Relaxed point defects in MgBeSi2P4 (I-4)

Each is one defect in a periodic cell, named by the atoms that it adds and removes. Nearby atoms may have rearranged, and its site needn't be the most stable one. Unless it was free, the lattice is the bulk crystal's, which may come from another functional.

Ga in place of one Si atom (Be6GaMg6P24Si11, charge +1), relaxed in r2SCAN:
48
Lattice="2.6844 -8.0531 -5.2085 2.6844 8.0531 -5.2085 8.0531 -2.6844 5.2085" pbc="T T T"
Be 5.362 -2.72 -7.88
P 4.02 -1.368 -6.79
P 6.703 1.382 -6.81
P 6.609 -4.098 -6.622
P 9.455 -1.243 -6.605
P 4.133 4.022 -6.572
Ga 5.373 0.005 -5.657
Si 5.381 -5.356 -5.234
Mg 7.903 -2.52 -5.172
Mg 2.812 2.495 -5.114
Si 5.321 5.289 -5.143
P 6.676 -6.582 -3.887
P 4.114 -4.08 -3.88
P 9.409 -4.089 -3.888
P 11.979 -1.214 -3.86
P 9.465 1.24 -3.825
P 6.651 4.097 -3.789
P 4.096 6.592 -3.821
P 6.235 -0.802 -3.54
P 4.513 0.819 -3.538
Si 5.41 -8.025 -2.698
Be 8.054 -5.355 -2.659
Be 2.689 -5.324 -2.703
Si 10.703 -2.685 -2.688
Si 10.73 2.644 -2.567
Be 8.038 5.357 -2.576
Si 5.268 -2.676 -2.533
Be 2.663 -0.098 -2.531
Be 8.103 0.083 -2.523
Si 5.488 2.679 -2.49
P 6.829 -3.913 -1.45
P 9.261 -6.791 -1.439
P 9.312 -1.439 -1.37
P 1.479 1.431 -1.435
P 9.302 3.952 -1.391
P 3.842 -1.48 -1.286
P 6.901 1.431 -1.287
Si 8.033 -8.037 -0.029
Mg 5.385 -5.359 -0.035
Mg 10.694 -5.359 -0.041
Si 8.045 -2.7 0.014
Mg 0.023 0.016 -0.015
Mg 5.392 -0.037 0.001
Si 8.103 2.725 0.037
P 9.308 -3.953 1.417
P 6.788 -1.478 1.414
P 9.349 1.393 1.361
Si 8.048 -0.003 2.592

Ga in place of one Si atom (Be12GaMg12P48Si23, charge -1), relaxed in r2SCAN:
96
Lattice="-8.0531 -8.0531 -5.2085 8.0531 -8.0531 -5.2085 5.3687 -5.3687 10.417" pbc="T T T"
P -1.409 -14.645 -9.019
Be 0.006 -13.413 -7.804
P 1.212 -14.847 -6.592
P -1.206 -11.988 -6.588
P 4.149 -11.996 -6.62
Mg -2.667 -13.434 -5.212
Mg 2.678 -13.406 -5.212
Si -5.361 -10.74 -5.216
Si 0.043 -10.72 -5.204
Si 5.374 -10.746 -5.211
Mg -2.679 -8.057 -5.205
Mg 2.686 -8.056 -5.2
P 1.27 -17.332 -3.809
P 4.109 -14.872 -3.817
P -4.105 -11.971 -3.823
P 6.634 -11.984 -3.824
P 1.321 -11.907 -3.847
P -1.256 -9.508 -3.811
P 4.128 -9.499 -3.815
P -4.111 -6.601 -3.812
P 1.257 -6.6 -3.81
Be 2.706 -16.109 -2.582
Ga 0.001 -13.422 -2.608
Si 5.366 -13.421 -2.603
Be -2.7 -10.729 -2.59
Be 2.695 -10.723 -2.627
Be 8.059 -10.75 -2.626
Si 0.002 -8.062 -2.603
Si 5.384 -8.051 -2.61
Si -5.383 -8.041 -2.592
Be -2.679 -5.37 -2.611
Be 2.687 -5.372 -2.606
P 3.928 -17.542 -1.389
P 1.517 -14.74 -1.366
P 6.829 -14.677 -1.391
P 3.916 -12.163 -1.398
P -1.52 -12.105 -1.37
P -3.926 -9.298 -1.397
P 1.458 -9.32 -1.393
P 6.839 -9.332 -1.427
P -1.453 -6.797 -1.401
P 3.913 -6.796 -1.405
P 1.455 -3.937 -1.408
Mg 0.022 -16.097 0.003
Mg 5.368 -16.1 0.003
Si 2.703 -13.462 -0.009
Si -2.702 -13.387 -0.01
Si 8.055 -13.409 -0.002
Mg -0.013 -10.751 -0.005
Mg -5.361 -10.734 0.008
Mg 5.369 -10.727 -0.018
Si -2.685 -8.051 0.002
Si 2.683 -8.057 -0.004
Si 8.022 -8.071 0.006
Mg 0.008 -5.373 -0.016
P 6.796 -17.555 1.395
P -1.434 -14.641 1.381
P 3.971 -14.643 1.421
P 9.322 -14.645 1.388
P 1.427 -12.214 1.379
P 6.799 -12.168 1.39
P -1.42 -9.28 1.405
P 3.929 -9.302 1.396
P 6.735 -6.889 1.365
P 1.424 -6.821 1.395
P 1.431 -1.453 1.39
Si 2.709 -16.104 2.619
Si 8.06 -16.096 2.597
Be 0.004 -13.431 2.59
Be 5.388 -13.405 2.601
Be 10.727 -13.416 2.622
Si 2.674 -10.758 2.591
Si -2.68 -10.745 2.611
Si 8.061 -10.721 2.606
Be 5.361 -8.074 2.582
Be 0.001 -8.049 2.607
Si 2.694 -5.37 2.601
P 1.235 -14.843 3.808
P 6.609 -14.824 3.793
P -1.217 -12.007 3.81
P 4.14 -11.999 3.811
P 9.498 -11.992 3.826
P 1.232 -9.483 3.807
P 6.603 -9.472 3.82
P 4.142 -6.628 3.806
P 1.24 -4.104 3.807
Mg -2.681 -13.419 5.206
Si 0.002 -10.737 5.207
Si 5.372 -10.738 5.202
Si 10.738 -10.738 5.215
Mg 2.689 -8.047 5.193
P 4.107 -9.506 6.597
P 9.49 -9.507 6.626
P 4.092 -4.144 6.633
Si 5.367 -8.043 7.799
P 3.914 -6.792 9.023

Ga in place of one Si atom (Be12GaMg12P48Si23, atomic moments summing to 0.5 μB), relaxed in r2SCAN:
96
Lattice="-8.0531 -8.0531 -5.2085 8.0531 -8.0531 -5.2085 5.3687 -5.3687 10.417" pbc="T T T"
P -1.406 -14.642 -9.019
Be 0.006 -13.406 -7.807
P 1.205 -14.852 -6.601
P -1.206 -11.987 -6.591
P 4.15 -11.99 -6.624
Mg -2.669 -13.414 -5.213
Mg 2.682 -13.417 -5.225
Si -5.358 -10.733 -5.22
Si 0.04 -10.713 -5.206
Si 5.376 -10.744 -5.212
Mg -2.679 -8.053 -5.206
Mg 2.686 -8.055 -5.206
P 1.327 -11.908 -3.854
P 1.266 -17.329 -3.806
P 4.108 -14.875 -3.82
P -4.102 -11.968 -3.821
P 6.631 -11.983 -3.825
P -1.255 -9.505 -3.811
P 4.131 -9.494 -3.817
P -4.114 -6.599 -3.816
P 1.264 -6.599 -3.812
Be 2.715 -16.119 -2.589
Ga -0.013 -13.415 -2.611
Si 5.369 -13.425 -2.604
Be 8.064 -10.755 -2.635
Be -2.707 -10.713 -2.59
Be 2.702 -10.72 -2.632
Si -0.001 -8.053 -2.606
Si 5.394 -8.054 -2.609
Si -5.382 -8.041 -2.603
Be -2.684 -5.372 -2.615
Be 2.689 -5.359 -2.61
P 3.935 -17.543 -1.39
P 1.538 -14.736 -1.373
P 6.833 -14.681 -1.399
P 3.909 -12.166 -1.408
P -1.542 -12.111 -1.375
P -3.935 -9.294 -1.398
P 1.463 -9.317 -1.407
P 6.839 -9.347 -1.433
P -1.455 -6.792 -1.404
P 3.914 -6.803 -1.403
P 1.459 -3.935 -1.408
Mg 0.005 -16.096 -0.003
Mg 5.375 -16.098 -0.002
Si 2.711 -13.455 0.005
Si 8.055 -13.411 -0.008
Mg -5.365 -10.733 0.003
Mg 0 -10.748 -0.009
Mg 5.37 -10.736 -0.018
Si -2.687 -8.051 -0.009
Si 2.683 -8.062 0.007
Si 8.026 -8.082 -0.008
Mg 0.006 -5.371 -0.018
P 6.795 -17.556 1.395
P -1.43 -14.639 1.382
P 3.983 -14.644 1.421
P 9.319 -14.645 1.385
P 1.429 -12.212 1.381
P 6.801 -12.172 1.388
P -1.428 -9.286 1.392
P 3.929 -9.314 1.395
P 6.728 -6.911 1.358
P 1.421 -6.821 1.392
P 1.431 -1.453 1.385
Si 2.711 -16.093 2.616
Si 8.056 -16.094 2.595
Be 0.004 -13.43 2.593
Be 5.391 -13.399 2.602
Be 10.723 -13.42 2.616
Si 2.672 -10.759 2.603
Si -2.68 -10.748 2.608
Si 8.061 -10.727 2.601
Be 0 -8.055 2.598
Be 5.351 -8.083 2.58
Si 2.691 -5.368 2.597
P 1.239 -14.841 3.806
P 6.607 -14.821 3.79
P -1.213 -12.002 3.806
P 4.143 -11.999 3.814
P 9.5 -11.995 3.821
P 1.229 -9.48 3.804
P 6.604 -9.475 3.815
P 4.147 -6.627 3.794
P 1.238 -4.106 3.804
Mg -2.679 -13.421 5.2
Si 0.002 -10.732 5.206
Si 5.369 -10.733 5.207
Si 10.741 -10.741 5.203
Mg 2.688 -8.045 5.191
Si 5.337 -5.343 5.215
P 4.104 -9.501 6.598
P 9.502 -9.502 6.614
P 4.083 -4.139 6.634
Si 5.366 -8.045 7.799
P 3.912 -6.79 9.016

Rh in place of one Si atom (Be6Mg6P24RhSi11, charge -1), loosely relaxed in r2SCAN:
48
Lattice="2.6844 -8.0531 -5.2085 2.6844 8.0531 -5.2085 8.0531 -2.6844 5.2085" pbc="T T T"
Mg 5.367 0.005 -10.396
Be 5.392 -2.699 -7.882
P 4.263 -1.15 -6.812
P 6.443 1.159 -6.839
P 9.474 -1.22 -6.665
P 6.61 -4.047 -6.583
P 4.111 4.017 -6.626
Mg 2.825 -2.522 -5.284
Mg 7.876 2.511 -5.283
Si 5.37 -5.314 -5.21
Mg 7.953 -2.503 -5.166
Rh 5.402 -0.034 -5.186
Si 5.359 5.254 -5.211
Mg 2.8 2.537 -5.114
P 6.632 -6.576 -3.85
P 9.45 -4.076 -3.863
P 11.946 -1.173 -3.915
P 4.117 6.532 -3.892
P 4.116 -4.07 -3.83
P 9.424 1.228 -3.822
P 6.625 4.053 -3.799
P 6.592 -1.139 -3.576
P 4.194 1.12 -3.608
Si 5.332 -8.058 -2.718
Be 2.657 -5.347 -2.738
Si 10.751 -2.655 -2.686
Be 8.056 -5.336 -2.62
Si 10.731 2.649 -2.61
Be 8.037 5.346 -2.616
Si 5.39 -2.689 -2.519
Be 2.677 -0.018 -2.499
Be 8.099 -0.007 -2.48
Si 5.375 2.66 -2.501
P 9.313 -6.713 -1.407
P 1.435 1.461 -1.372
P 9.302 3.951 -1.402
P 6.797 -4.023 -1.334
P 3.885 -1.495 -1.33
P 9.334 -1.472 -1.345
P 6.867 1.434 -1.313
Si 8.01 -7.983 -0.066
Si 8.065 -2.73 0.032
Mg 5.365 -0.024 -0.01
Si 8.081 2.717 0.027
P 9.346 -3.938 1.43
P 6.794 -1.468 1.402
P 9.339 1.428 1.378
Si 8.047 0.014 2.607

Rh in place of one Si atom (Be6Mg6P24RhSi11, charge +1), relaxed in r2SCAN:
48
Lattice="2.6844 -8.0531 -5.2085 2.6844 8.0531 -5.2085 8.0531 -2.6844 5.2085" pbc="T T T"
Be 5.411 -2.714 -7.841
P 4.186 -1.196 -6.665
P 6.543 1.231 -6.704
P 6.598 -4.083 -6.58
P 9.503 -1.245 -6.631
P 4.107 4.096 -6.625
Si 5.361 -5.362 -5.213
Mg 2.714 -2.647 -5.228
Mg 8.038 -2.618 -5.206
Rh 5.373 0.023 -5.202
Mg 2.688 2.658 -5.206
Mg 7.98 2.657 -5.217
Si 5.338 5.343 -5.215
P 11.979 -1.206 -3.859
P 6.63 -6.586 -3.831
P 4.087 -4.144 -3.823
P 9.466 -4.113 -3.821
P 9.457 1.235 -3.842
P 6.61 4.141 -3.814
P 4.085 6.592 -3.843
P 6.585 -1.204 -3.737
P 4.115 1.22 -3.736
Si 5.38 -8.076 -2.666
Be 2.614 -5.333 -2.659
Be 8.045 -5.351 -2.615
Si 5.326 -2.711 -2.57
Si 10.711 -2.635 -2.65
Be 2.65 -0.034 -2.578
Be 8.071 0.049 -2.584
Si 5.387 2.708 -2.561
P 9.292 -6.758 -1.415
P 6.8 -3.967 -1.39
P 3.885 -1.437 -1.38
P 9.262 -1.425 -1.397
P 1.452 1.438 -1.414
P 6.838 1.44 -1.376
P 9.277 3.959 -1.421
Si 8.04 -8.018 -0.038
Si 8.035 -2.69 0.004
Mg 5.365 -0.002 -0.014
Si 8.067 2.714 -0.001
P 9.313 -3.917 1.384
P 6.787 -1.444 1.388
P 9.32 1.469 1.4
Si 8.033 -5.366 2.583
Be 5.363 -2.677 2.586
Si 8.049 0.01 2.593
Mg 8.044 -2.673 5.184

Rh in place of one Si atom (Be6Mg6P24RhSi11, charge -3), relaxed in r2SCAN:
48
Lattice="2.6844 -8.0531 -5.2085 2.6844 8.0531 -5.2085 8.0531 -2.6844 5.2085" pbc="T T T"
Mg 5.365 0.008 -10.407
Be 5.3 -2.618 -7.778
Be 5.341 2.677 -7.718
P 6.424 -4.051 -6.699
P 4.111 -1.256 -6.604
P 9.513 -1.223 -6.599
P 6.574 1.248 -6.51
P 4.138 4.114 -6.499
Mg 8.041 -2.82 -5.37
Si 5.297 -5.291 -5.265
Si 5.312 -0.048 -5.108
Mg 2.78 2.592 -5.064
Si 5.442 5.375 -5.082
Mg 7.951 2.719 -5.025
P 6.584 -6.562 -3.872
P 9.494 -4.191 -3.884
P 4.034 -4.164 -3.763
P 6.666 -1.352 -3.831
P 11.987 -1.228 -3.789
P 9.476 1.19 -3.775
P 4.099 6.644 -3.773
P 4.099 1.1 -3.661
P 6.647 4.233 -3.636
Si 5.359 -8.001 -2.579
Be 8.039 -5.366 -2.644
Si 5.347 -2.718 -2.586
Si 10.724 -2.73 -2.619
Be 2.647 -0.085 -2.634
Be 8.128 -0.139 -2.576
Si 10.722 2.648 -2.541
Rh 5.358 2.661 -2.469
P 7 1.331 -1.549
P 9.288 -6.786 -1.426
P 6.784 -4.008 -1.367
P 9.333 -1.485 -1.357
P 3.898 -1.448 -1.391
P 1.416 1.403 -1.429
P 9.29 3.971 -1.406
Mg 5.359 0.154 -0.193
Si 8.084 2.585 -0.089
Si 8.06 -8.024 0.004
Mg 10.723 -5.366 0.013
Si 8.017 -2.704 0.003
P 6.776 -1.358 1.321
P 9.239 -3.969 1.411
P 9.358 1.468 1.393
Be 5.406 -2.589 2.559
Si 8.078 0.016 2.561

Rh in place of one Si atom (Be6Mg6P24RhSi11, charge -2, atomic moments summing to 0.6 μB), relaxed in r2SCAN:
48
Lattice="2.6844 -8.0531 -5.2085 2.6844 8.0531 -5.2085 8.0531 -2.6844 5.2085" pbc="T T T"
Be 5.371 -2.678 -7.808
Be 5.358 2.685 -7.748
P 6.559 -4.105 -6.682
P 4.134 -1.293 -6.633
P 9.522 -1.216 -6.59
P 6.575 1.255 -6.525
P 4.151 4.12 -6.523
Si 5.347 -5.314 -5.265
Mg 8.041 -2.751 -5.306
Mg 2.687 -8.038 -5.19
Mg 2.684 -2.678 -5.198
Si 5.312 -0.062 -5.158
Mg 2.757 2.618 -5.113
Mg 7.972 2.722 -5.062
P 9.485 -4.161 -3.861
P 6.602 -6.571 -3.844
P 4.071 -4.157 -3.791
P 6.653 -1.297 -3.819
P 11.993 -1.22 -3.789
P 9.473 1.208 -3.777
P 4.111 6.636 -3.784
P 4.031 1.049 -3.72
P 6.712 4.308 -3.674
Rh 5.366 2.669 -2.774
Si 5.363 -8.008 -2.579
Be 8.043 -5.355 -2.628
Si 5.353 -2.7 -2.601
Si 10.733 -2.716 -2.615
Be 2.6 -0.099 -2.636
Be 8.069 -0.052 -2.582
Si 10.719 2.654 -2.547
P 6.866 1.414 -1.502
P 9.294 -6.775 -1.417
P 6.786 -3.976 -1.373
P 9.311 -1.454 -1.374
P 3.903 -1.42 -1.411
P 1.427 1.416 -1.42
P 9.297 3.972 -1.393
Mg 5.368 0.092 -0.106
Si 8.059 2.629 -0.07
Si 8.065 -8.017 0.015
Si 8.034 -2.695 0.003
Si 2.755 -2.652 0.081
P 6.81 -1.366 1.345
P 9.244 -3.976 1.402
P 9.352 1.47 1.376
Be 5.451 -2.552 2.586
Si 8.089 0.031 2.573

Rh in place of one Si atom (Be6Mg6P24RhSi11, atomic moments summing to 0.7 μB), relaxed in r2SCAN:
48
Lattice="2.6844 -8.0531 -5.2085 2.6844 8.0531 -5.2085 8.0531 -2.6844 5.2085" pbc="T T T"
Be 5.403 -2.711 -7.86
P 6.504 1.193 -6.774
P 4.232 -1.183 -6.74
P 6.609 -4.069 -6.577
P 9.491 -1.238 -6.647
P 4.116 4.048 -6.621
Mg 2.77 -2.59 -5.257
Si 5.372 -5.341 -5.205
Mg 7.998 -2.563 -5.182
Rh 5.389 0 -5.191
Mg 2.752 2.59 -5.152
Mg 7.936 2.576 -5.247
Si 5.354 5.293 -5.21
P 11.968 -1.195 -3.884
P 4.104 6.557 -3.868
P 6.638 -6.586 -3.836
P 4.106 -4.105 -3.827
P 9.461 -4.097 -3.842
P 9.447 1.222 -3.827
P 6.621 4.089 -3.803
P 4.159 1.164 -3.655
P 6.592 -1.173 -3.649
Si 5.36 -8.072 -2.694
Be 2.646 -5.343 -2.698
Si 10.739 -2.654 -2.665
Be 8.056 -5.345 -2.614
Si 10.73 2.659 -2.613
Be 8.046 5.352 -2.616
Si 5.364 -2.705 -2.54
Be 2.665 -0.029 -2.528
Be 8.089 0.01 -2.527
Si 5.387 2.68 -2.52
P 9.306 -6.741 -1.411
P 6.802 -4.001 -1.356
P 9.307 -1.456 -1.365
P 1.446 1.448 -1.384
P 9.292 3.945 -1.41
P 3.891 -1.47 -1.348
P 6.857 1.428 -1.338
Si 8.031 -8.007 -0.051
Si 8.057 -2.717 0.023
Mg 5.372 -0.021 -0.002
Si 8.077 2.708 0.017
P 9.335 -3.935 1.415
P 6.797 -1.465 1.401
P 9.334 1.441 1.39
Si 8.053 0.006 2.603
Mg 8.049 -2.683 5.204

Rh in place of one Si atom (Be6Mg6P24RhSi11, charge +3), loosely relaxed in r2SCAN:
48
Lattice="2.6844 -8.0531 -5.2085 2.6844 8.0531 -5.2085 8.0531 -2.6844 5.2085" pbc="T T T"
Be 5.262 -2.646 -7.904
Be 5.338 2.642 -7.751
Si 8.057 -0.046 -7.739
P 4.092 -1.322 -6.618
P 9.48 -1.341 -6.564
P 6.595 1.228 -6.577
P 4.151 4.125 -6.593
Mg 7.917 -2.892 -5.391
Si 5.392 -0.096 -5.25
Si 10.738 -0.053 -5.2
Mg 2.737 2.687 -5.203
Mg 8.031 2.643 -5.148
Si 5.342 -5.352 -4.832
P 6.656 -1.345 -3.862
P 9.389 -4.143 -3.821
P 12.044 -1.261 -3.84
P 4.141 1.116 -3.809
P 9.496 1.184 -3.8
P 6.594 4.198 -3.757
P 4.104 6.586 -3.788
P 6.678 -6.644 -3.687
P 4.022 -4.082 -3.656
Si 10.738 -2.706 -2.651
Be 8.123 -0.11 -2.689
Rh 5.376 2.653 -2.662
Be 2.694 -0.039 -2.607
Si 10.743 2.66 -2.602
Be 8.044 -5.349 -2.513
Si 5.377 -2.663 -2.529
P 6.985 1.553 -1.587
P 1.775 1.794 -1.563
P 3.464 3.434 -1.635
P 9.255 -6.786 -1.351
P 3.947 -1.352 -1.354
P 9.337 -1.438 -1.38
P 9.291 3.986 -1.447
P 6.802 -3.932 -1.316
Mg 0.127 0.059 -0.062
Mg 5.421 0.149 -0.066
Si 8.072 -2.657 0.021
Si 2.686 -2.638 -0.025
Si 8.047 2.774 0.007
Mg 10.697 -5.359 0.055
P 9.311 1.488 1.313
P 6.819 -1.355 1.362
P 9.287 -3.884 1.454
Be 5.449 -2.592 2.608
Si 8.015 0.14 2.56

Rh in place of one Si atom (Be6Mg6P24RhSi11, charge +2, atomic moments summing to 0.5 μB), relaxed in r2SCAN:
48
Lattice="2.6844 -8.0531 -5.2085 2.6844 8.0531 -5.2085 8.0531 -2.6844 5.2085" pbc="T T T"
Be 5.35 -2.642 -7.856
Be 5.352 2.66 -7.807
P 6.494 -4.21 -6.672
P 4.125 -1.294 -6.6
P 9.497 -1.28 -6.617
P 6.598 1.248 -6.611
P 4.131 4.096 -6.613
Mg 8.058 -2.748 -5.267
Si 5.41 -0.057 -5.242
Si 10.737 -0.03 -5.217
Mg 8.035 2.646 -5.175
Mg 2.713 2.685 -5.174
Si 5.323 -5.394 -5.131
P 6.64 -6.604 -3.799
P 9.447 -4.16 -3.792
P 4.061 -4.147 -3.786
P 6.643 -1.295 -3.822
P 12 -1.25 -3.816
P 4.17 1.173 -3.774
P 9.476 1.189 -3.813
P 6.59 4.187 -3.799
P 4.103 6.594 -3.813
Si 5.374 -8.06 -2.607
Be 8.032 -5.377 -2.577
Si 5.356 -2.712 -2.603
Si 10.743 -2.701 -2.62
Be 8.109 -0.088 -2.646
Be 2.626 -0.019 -2.592
Rh 5.384 2.689 -2.612
Si 10.732 2.657 -2.616
P 6.927 1.48 -1.48
P 9.262 -6.798 -1.392
P 6.794 -3.957 -1.371
P 3.924 -1.408 -1.419
P 9.318 -1.45 -1.362
P 1.469 1.438 -1.431
P 9.259 3.934 -1.442
Mg 5.363 0.054 -0.054
Mg 10.71 -5.383 0.01
Si 2.656 -2.653 -0.049
Si 8.039 -2.69 0.002
Si 8.072 2.706 0.038
P 9.289 -3.921 1.399
P 6.794 -1.408 1.352
P 9.333 1.448 1.412
Be 5.415 -2.63 2.603
Si 8.035 0.023 2.609
Mg 8.05 -2.688 5.194

Sn in place of one P atom (Be6Mg6P23Si12Sn, charge -1), loosely relaxed in r2SCAN:
48
Lattice="2.6844 -8.0531 -5.2085 2.6844 8.0531 -5.2085 8.0531 -2.6844 5.2085" pbc="T T T"
Mg 5.367 -0.01 -10.377
Be 5.374 -2.679 -7.822
P 9.531 -1.298 -6.666
P 6.593 -4.113 -6.61
P 4.105 -1.282 -6.614
Sn 6.588 1.452 -6.599
P 4.105 4.112 -6.639
Si 10.702 -0.016 -5.255
Si 5.371 -5.37 -5.213
Mg 8.04 -2.651 -5.235
Mg 2.726 2.668 -5.194
Si 5.364 5.313 -5.218
Si 5.298 -0.051 -5.113
P 6.681 -6.61 -3.89
P 4.118 -4.107 -3.864
P 11.975 -1.202 -3.864
P 4.129 6.557 -3.859
P 9.474 -4.119 -3.836
P 6.604 -1.268 -3.765
P 9.507 1.201 -3.781
P 6.602 4.147 -3.755
P 4.041 1.182 -3.724
Be 2.535 -5.22 -2.765
Si 5.424 -8.1 -2.683
Be 8.063 -5.378 -2.642
Si 5.381 -2.734 -2.583
Si 10.758 -2.671 -2.621
Be 8.058 -0.014 -2.609
Si 5.353 2.658 -2.591
Si 10.729 2.687 -2.586
Be 8.071 5.36 -2.594
Be 2.65 -0.021 -2.544
P 9.264 -6.802 -1.425
P 6.879 -3.965 -1.389
P 3.917 -1.477 -1.384
P 9.317 -1.409 -1.4
P 1.424 1.419 -1.371
P 6.843 1.418 -1.413
P 9.281 3.95 -1.395
Mg 10.707 -5.375 -0.027
Si 8.093 -2.68 -0.016
Mg 5.395 -0.028 -0.045
Si 8.053 2.687 -0.003
Mg 5.508 -5.248 0.175
P 9.317 -3.924 1.407
P 6.806 -1.471 1.38
P 9.314 1.445 1.388
Si 8.051 -0.01 2.603

Sn in place of one P atom (Be6Mg6P23Si12Sn, charge +1), loosely relaxed in r2SCAN:
48
Lattice="2.6844 -8.0531 -5.2085 2.6844 8.0531 -5.2085 8.0531 -2.6844 5.2085" pbc="T T T"
Be 5.444 -2.685 -7.814
Sn 6.245 1.09 -6.863
P 9.57 -1.312 -6.671
P 4.429 -0.941 -6.687
P 4.05 4.073 -6.651
P 6.61 -4.061 -6.532
Mg 2.811 -2.546 -5.345
Si 5.337 5.276 -5.267
Si 5.366 -5.364 -5.201
Mg 8.091 -2.619 -5.181
Mg 2.69 2.664 -5.141
Mg 8.018 2.654 -5.082
Si 5.38 0.017 -4.771
P 6.674 -6.595 -3.864
P 4.099 -4.07 -3.884
P 11.968 -1.183 -3.918
P 4.128 6.535 -3.906
P 9.515 -4.097 -3.786
P 9.454 1.161 -3.819
P 6.566 4.103 -3.801
P 6.674 -1.31 -3.626
P 4.015 1.245 -3.593
Si 5.498 -8.192 -2.754
Be 2.491 -5.136 -2.83
Be 8.07 -5.366 -2.622
Si 10.737 -2.584 -2.623
Si 10.709 2.67 -2.641
Si 5.355 -2.76 -2.53
Be 2.611 -0.04 -2.51
Be 8.08 -0.006 -2.515
Si 5.357 2.705 -2.497
P 9.319 -6.736 -1.422
P 6.793 -4.051 -1.355
P 3.895 -1.485 -1.373
P 1.422 1.442 -1.37
P 6.849 1.439 -1.353
P 9.282 3.939 -1.433
P 9.284 -1.438 -1.336
Si 8.034 -8.019 -0.092
Si 8.046 -2.732 0.019
Mg 5.384 -0.035 -0.031
Si 8.083 2.713 0.022
Mg 10.725 5.347 -0.023
P 9.34 -3.95 1.378
P 6.802 -1.47 1.387
P 9.335 1.487 1.438
Be 5.4 -2.718 2.575
Si 8.053 0.004 2.602

Sn in place of one P atom (Be6Mg6P23Si12Sn, charge +3), loosely relaxed in r2SCAN:
48
Lattice="2.6844 -8.0531 -5.2085 2.6844 8.0531 -5.2085 8.0531 -2.6844 5.2085" pbc="T T T"
Be 5.382 -2.651 -7.803
P 9.504 -1.333 -6.675
P 6.569 -4.085 -6.612
P 4.261 -1.122 -6.622
P 4.027 4.035 -6.613
Sn 7.245 1.57 -5.826
Si 5.363 -5.415 -5.279
Mg 2.772 -2.677 -5.321
Si 5.281 5.366 -5.276
Mg 8.017 -2.682 -5.198
Si 5.298 0.018 -4.97
P 6.739 -6.581 -3.955
P 9.322 1.087 -3.955
P 6.449 3.903 -4.027
P 11.973 -1.225 -3.865
P 4.11 -4.215 -3.829
P 9.496 -4.102 -3.831
P 4.137 6.62 -3.792
P 6.579 -1.315 -3.733
P 3.943 1.16 -3.678
Be 2.404 -5.042 -2.942
Si 5.572 -8.018 -2.731
Be 8.087 -5.375 -2.675
Si 5.3 -2.759 -2.583
Si 10.756 -2.669 -2.616
Be 2.553 -0.08 -2.567
Be 7.979 -0.076 -2.591
Si 5.254 2.605 -2.561
Si 10.698 2.609 -2.635
P 9.284 -6.791 -1.456
P 9.241 3.903 -1.456
P 6.773 -4.059 -1.432
P 3.843 -1.49 -1.434
P 9.288 -1.434 -1.437
P 1.393 1.393 -1.417
P 6.812 1.408 -1.436
Si 8.06 -8.096 -0.122
Si 8.09 -2.716 -0.094
Mg 5.376 -0.084 -0.117
Si 8.007 2.658 -0.009
Mg 10.722 5.331 -0.02
Mg 10.662 -0.061 0.078
Mg 6.173 -4.428 0.93
P 9.281 -4.021 1.328
P 6.791 -1.513 1.306
P 9.297 1.482 1.405
Be 5.359 -2.674 2.576
Si 8.039 -0.021 2.572

Sn in place of one P atom (Be6Mg6P23Si12Sn, atomic moments summing to 0.5 μB), relaxed in r2SCAN:
48
Lattice="2.6844 -8.0531 -5.2085 2.6844 8.0531 -5.2085 8.0531 -2.6844 5.2085" pbc="T T T"
Be 5.388 -2.682 -7.813
P 9.551 -1.318 -6.657
Sn 6.493 1.345 -6.688
P 6.593 -4.103 -6.587
P 4.174 -1.223 -6.617
P 4.074 4.104 -6.637
Si 5.364 -5.378 -5.214
Mg 8.053 -2.655 -5.215
Mg 2.702 2.656 -5.177
Si 5.342 5.317 -5.239
Si 5.305 -0.054 -5.004
P 6.691 -6.604 -3.889
P 4.11 -4.09 -3.883
P 11.988 -1.204 -3.857
P 4.122 6.562 -3.862
P 9.498 -4.109 -3.819
P 9.477 1.164 -3.808
P 6.561 4.119 -3.786
P 6.626 -1.286 -3.727
P 4.027 1.192 -3.689
Be 2.531 -5.156 -2.779
Si 5.483 -8.138 -2.714
Be 8.073 -5.373 -2.643
Si 5.366 -2.74 -2.578
Si 10.761 -2.655 -2.601
Be 8.059 -0.027 -2.579
Si 5.341 2.658 -2.557
Si 10.706 2.672 -2.613
Be 2.63 -0.032 -2.539
P 9.277 -6.793 -1.436
P 6.847 -3.992 -1.397
P 3.905 -1.481 -1.388
P 9.297 -1.429 -1.381
P 1.419 1.421 -1.379
P 6.844 1.416 -1.4
P 9.271 3.937 -1.415
Si 8.041 -8.067 -0.06
Mg 10.732 -5.339 -0.067
Mg 5.392 -0.037 -0.051
Si 8.072 -2.705 -0.004
Si 8.056 2.688 0.003
Mg 10.724 5.351 0.007
Mg 5.481 -5.259 0.178
P 9.311 -3.943 1.401
P 6.795 -1.48 1.374
P 9.319 1.454 1.399
Be 5.384 -2.715 2.59
Si 8.049 -0.013 2.591
